Relaxed structures: Pnma IrGe(001) on I4/mmm KAgO(110)

4 cells of IrGe(001) on 2 of KAgO(110), with [100] along [001]; the film is strained by −2.7% and −2.8% in the plane and +3.0% along its normal. The learned potential PET-MAD placed the film on the substrate, for up to three pairs of terminations. DFT then relaxed up to 6 Å on each side of the interface, with the rest of the substrate held and the rest of the film rigid, and the same atoms of each slab alone.

The interface (24 Ag, 32 Ge, 32 Ir, 24 K and 24 O atoms), relaxed in r2SCAN+rVV10:
136
Lattice="5.4058 0 0 0 13.8209 0 0 0 46.08" pbc="T T F"
K 0.003 2.284 6.93
K 2.707 4.626 6.933
K 2.706 9.194 6.93
K 0.004 11.537 6.933
O 2.706 2.049 7.214
O 0.004 4.86 7.211
Ag 0.001 6.909 7.204
O 0.003 8.96 7.214
O 2.707 11.771 7.211
Ag 2.704 13.819 7.204
Ag 2.705 2.085 9.261
Ag 0.003 4.83 9.259
Ag 0.002 8.995 9.261
Ag 2.706 11.74 9.259
Ag 2.703 0 11.326
O 2.703 2.047 11.306
O 0 4.864 11.306
Ag 0 6.91 11.326
O 0 8.957 11.306
O 2.703 11.774 11.306
K 0 2.214 11.473
K 2.703 4.697 11.473
K 2.703 9.124 11.473
K 0 11.607 11.473
K 2.703 2.214 13.956
K 0 4.697 13.956
K 0 9.124 13.956
K 2.703 11.607 13.956
Ag 0 0 14.103
O 0 2.047 14.123
O 2.703 4.864 14.123
Ag 2.703 6.91 14.103
O 2.703 8.957 14.123
O 0 11.774 14.123
Ag 0 2.067 16.17
Ag 2.703 4.843 16.17
Ag 2.703 8.977 16.17
Ag 0 11.754 16.17
Ag 0 0 18.237
O 0 2.047 18.217
O 2.703 4.864 18.217
Ag 2.703 6.91 18.237
O 2.703 8.957 18.217
O 0 11.774 18.217
K 2.703 2.214 18.384
K 0 4.697 18.384
K 0 9.124 18.384
K 2.703 11.607 18.384
K 0.237 2.232 20.841
K 5.279 11.579 20.837
K 2.782 4.704 20.901
O 0.071 4.879 20.95
K 2.556 9.156 20.897
O 2.61 11.87 20.907
Ag 2.819 0.078 21.073
Ag 5.365 6.914 21.066
O 5.245 8.946 21.244
O 2.989 2.1 21.268
Ag 2.25 11.831 22.916
Ag 0.1 4.774 22.999
Ag 3.504 2.041 23.271
Ag 4.923 8.754 23.286
O 1.894 11.62 24.845
K 4.721 11.646 24.819
O 0.229 4.656 24.988
K 1.026 1.94 25.131
K 2.801 4.633 25.293
O 3.726 2.022 25.355
Ag 5.256 6.659 25.41
O 4.6 8.813 25.395
K 1.949 9.18 25.477
Ag 2.056 12.779 26.614
Ge 4.109 2.015 27.104
Ge 4.527 8.987 27.267
Ge 4.37 12.47 27.814
Ge 4.283 5.497 27.897
Ir 0.388 0.561 28.216
Ir 0.413 3.611 28.251
Ir 0.544 7.263 28.286
Ir 0.571 10.688 28.314
Ir 3.163 7.483 28.63
Ir 3.058 0.504 28.736
Ir 3.109 3.546 28.695
Ir 3.19 10.51 28.658
Ge 1.691 5.441 29.448
Ge 1.602 12.503 29.571
Ge 1.531 8.975 29.732
Ge 1.482 2.07 29.782
Ge 4.813 7.253 30.536
Ge 4.784 0.364 30.557
Ge 4.807 3.787 30.558
Ge 4.824 10.699 30.558
Ir 3.161 5.529 31.433
Ir 3.206 2.074 31.499
Ir 3.22 8.978 31.483
Ir 3.175 12.423 31.451
Ir 0.462 5.523 31.911
Ir 0.466 12.455 31.921
Ir 0.497 2.065 32.019
Ir 0.504 8.97 31.983
Ge 2.146 0.343 32.864
Ge 2.146 3.798 32.864
Ge 2.146 7.254 32.864
Ge 2.146 10.709 32.864
Ge 4.213 2.056 33.796
Ge 4.213 5.511 33.796
Ge 4.213 8.966 33.796
Ge 4.213 12.421 33.796
Ir 0.486 0.331 34.691
Ir 0.486 3.786 34.691
Ir 0.486 7.241 34.691
Ir 0.486 10.697 34.691
Ir 3.182 0.329 35.199
Ir 3.182 3.784 35.199
Ir 3.182 7.239 35.199
Ir 3.182 10.695 35.199
Ge 1.537 2.059 36.107
Ge 1.537 5.514 36.107
Ge 1.537 8.969 36.107
Ge 1.537 12.425 36.107
Ge 4.822 0.332 37.003
Ge 4.822 3.787 37.003
Ge 4.822 7.243 37.003
Ge 4.822 10.698 37.003
Ir 3.212 2.061 37.917
Ir 3.212 5.516 37.917
Ir 3.212 8.972 37.917
Ir 3.212 12.427 37.917
Ir 0.464 2.06 38.371
Ir 0.464 5.515 38.371
Ir 0.464 8.97 38.371
Ir 0.464 12.425 38.371
Ge 2.07 0.334 39.147
Ge 2.07 3.789 39.147
Ge 2.07 7.244 39.147
Ge 2.07 10.699 39.147

The strained slab of Pnma IrGe(001) alone (32 Ge and 32 Ir atoms), relaxed in r2SCAN+rVV10:
64
Lattice="5.4058 0 0 0 13.8209 0 0 0 25.6" pbc="T T F"
Ge 4.422 2.062 6.845
Ge 4.421 8.972 6.845
Ge 4.173 5.518 7.399
Ge 4.173 12.428 7.399
Ir 0.488 3.788 7.949
Ir 0.487 10.698 7.949
Ir 0.488 0.337 7.95
Ir 0.487 7.247 7.95
Ir 3.147 0.592 8.329
Ir 3.147 3.533 8.328
Ir 3.147 7.502 8.329
Ir 3.147 10.443 8.328
Ge 1.703 5.517 9.165
Ge 1.703 12.428 9.165
Ge 1.475 2.063 9.372
Ge 1.475 8.973 9.372
Ge 4.82 0.33 10.188
Ge 4.819 3.798 10.187
Ge 4.819 7.24 10.188
Ge 4.819 10.709 10.187
Ir 3.209 2.065 11.123
Ir 3.177 5.521 11.092
Ir 3.209 8.976 11.123
Ir 3.177 12.431 11.092
Ir 0.499 2.064 11.633
Ir 0.467 5.519 11.587
Ir 0.499 8.975 11.632
Ir 0.467 12.429 11.587
Ge 2.142 0.339 12.505
Ge 2.142 3.794 12.505
Ge 2.142 7.25 12.505
Ge 2.142 10.705 12.505
Ge 4.209 2.051 13.437
Ge 4.209 5.507 13.437
Ge 4.209 8.962 13.437
Ge 4.209 12.417 13.437
Ir 0.481 0.327 14.332
Ir 0.481 3.782 14.332
Ir 0.481 7.237 14.332
Ir 0.481 10.693 14.332
Ir 3.177 0.325 14.84
Ir 3.177 3.78 14.84
Ir 3.177 7.235 14.84
Ir 3.177 10.691 14.84
Ge 1.533 2.055 15.748
Ge 1.533 5.51 15.748
Ge 1.533 8.965 15.748
Ge 1.533 12.421 15.748
Ge 4.818 0.328 16.644
Ge 4.818 3.783 16.644
Ge 4.818 7.238 16.644
Ge 4.818 10.694 16.644
Ir 3.208 2.057 17.558
Ir 3.208 5.512 17.558
Ir 3.208 8.967 17.558
Ir 3.208 12.423 17.558
Ir 0.46 2.055 18.012
Ir 0.46 5.511 18.012
Ir 0.46 8.966 18.012
Ir 0.46 12.421 18.012
Ge 2.066 0.33 18.788
Ge 2.066 3.785 18.788
Ge 2.066 7.24 18.788
Ge 2.066 10.695 18.788
